Relaxed structures: PbZr0.25Ge0.75O3/CaHfO3 on AgNbO3(001)

Each layer is strained to the substrate's lattice, and an alloy is one ordered cell. In a superlattice, the layers' middles were held while the interfaces relaxed.

Bulk PbZr0.25Ge0.75O3, strained in its (001) plane, started from a⁻a⁻c⁻ tilts (PbZr0.25Ge0.75O3), relaxed in r2SCAN:
{"group": "P-1", "cell": {"a": 5.555, "b": 5.555, "c": 7.837, "alpha": 90.05, "beta": 90.06, "gamma": 90.0}, "sites": [["Ge", "1b", 0, 0, 0.5], ["Ge", "1e", 0.5, 0.5, 0], ["Ge", "1h", 0.5, 0.5, 0.5], ["O", "2i", 0.0061, 0.0052, 0.2661], ["O", "2i", 0.2496, 0.75, 0.5006], ["O", "2i", 0.25, 0.2497, 0.5076], ["O", "2i", 0.2635, 0.7365, 0.9996], ["O", "2i", 0.2635, 0.2635, 0.9937], ["O", "2i", 0.4879, 0.4892, 0.2603], ["Pb", "2i", 0.0066, 0.5021, 0.2619], ["Pb", "2i", 0.4977, 0.994, 0.7381], ["Zr", "1a", 0, 0, 0]]}

A superlattice of the two layers (11 Ca, 10 Ge, 11 Hf, 72 O, 13 Pb and 3 Zr atoms), relaxed in r2SCAN:
120
Lattice="5.555 0 0 0 5.555 0 -0.0269 -0.0019 47.6061" pbc="T T T"
Hf 5.541 5.549 0.038
Ge 2.735 2.77 0.212
O 4.17 4.021 0.349
O 3.968 1.376 0.38
Ca 5.528 2.604 1.924
Ca 2.748 5.384 1.928
O 0.425 0.156 2.026
O 2.324 2.914 2.013
O 3.783 1.002 3.637
O 4.531 3.782 3.635
Hf 2.802 2.771 4.046
Hf 5.513 5.552 4.052
O 1.089 1.66 4.449
O 1.675 4.437 4.434
Ca 2.703 0.249 6.015
O 3.339 2.57 6.039
Ca 0.064 3.027 6.02
O 4.983 5.345 6.047
O 1.086 1.688 7.611
O 1.691 4.466 7.611
Hf 0 0 8.049
Hf 2.777 2.777 8.049
O 3.864 1.089 8.487
O 4.469 3.867 8.487
O 0.559 0.2 10.061
Ca 5.498 2.522 10.061
O 2.218 2.978 10.061
Ca 2.834 5.3 10.061
O 3.864 1.089 11.636
O 4.469 3.867 11.636
Hf 0 0 12.074
Hf 2.777 2.777 12.074
O 1.086 1.688 12.511
O 1.691 4.466 12.511
Ca 2.721 0.255 14.086
O 3.337 2.577 14.086
Ca 0.057 3.033 14.086
O 4.996 5.355 14.086
O 1.092 1.681 15.622
O 1.683 4.46 15.657
Hf -0.006 0.009 16.076
Hf 2.774 2.772 16.083
O 3.858 1.087 16.519
O 4.46 3.874 16.537
O 0.559 0.242 18.067
Ca 5.475 2.544 18.123
O 2.214 2.934 18.085
Ca 2.83 5.279 18.102
O 3.882 1.132 19.672
O 4.432 3.914 19.691
Hf 0.027 0.002 20.038
Hf 2.724 2.748 20.08
O 1.781 4.568 20.255
O 0.966 1.813 20.503
O 5.325 5.336 22.106
O 3.143 2.881 22.159
Pb 2.797 5.526 22.163
Ca 5.534 2.885 22.31
O 1.439 1.537 23.915
Ge 2.816 2.805 24.028
O 1.507 4.114 23.951
Zr 0.026 0.027 24.134
O 4.116 1.465 24.183
O 4.171 4.056 24.297
Pb 2.792 0.188 26.216
O 2.745 2.663 26.181
Pb 5.386 2.859 26.183
O 0.114 5.521 26.214
Ge 0.02 0.029 28.039
O 4.209 1.31 27.985
Ge 2.695 2.86 28.035
O 4.178 4.093 27.973
O 1.453 1.335 28.117
O 1.369 4.149 28.106
Pb 2.75 0.144 29.912
O 2.891 2.707 29.901
Pb 5.433 2.841 29.9
O 5.513 5.507 29.866
Zr -0.01 -0.001 31.932
O 1.455 1.461 31.893
Ge 2.767 2.777 31.932
O 1.452 4.09 31.904
O 4.082 1.464 31.959
O 4.079 4.092 31.97
O 0.03 0.007 34.017
Pb 2.78 0.009 33.985
Pb 0.029 2.779 33.984
O 2.684 2.761 33.972
O 4.15 1.384 35.817
O 4.155 4.164 35.803
Ge -0.014 -0.001 35.85
O 1.371 1.389 35.897
Ge 2.763 2.776 35.85
O 1.376 4.169 35.883
O 2.842 2.792 37.728
Pb 5.497 2.774 37.716
Pb 2.746 5.544 37.716
O 5.496 5.546 37.684
O 1.435 1.493 39.728
Ge 2.771 2.772 39.707
O 1.461 4.107 39.73
Zr 5.53 0.006 39.783
O 4.08 1.481 39.763
O 4.063 4.108 39.792
O 0.024 0.07 41.85
Pb 0.147 2.709 41.83
Pb 2.77 5.36 41.821
O 2.649 2.886 41.853
O 4.202 1.419 43.614
O 4.088 4.247 43.628
Ge 2.884 2.678 43.7
Ge 5.497 5.551 43.709
O 1.351 1.517 43.755
O 1.314 4.323 43.769
O 2.792 2.903 45.538
Pb 2.725 5.346 45.538
O 5.421 0.099 45.572
Pb 0.216 2.716 45.556
O 1.287 1.615 47.511
O 1.542 4.244 47.515
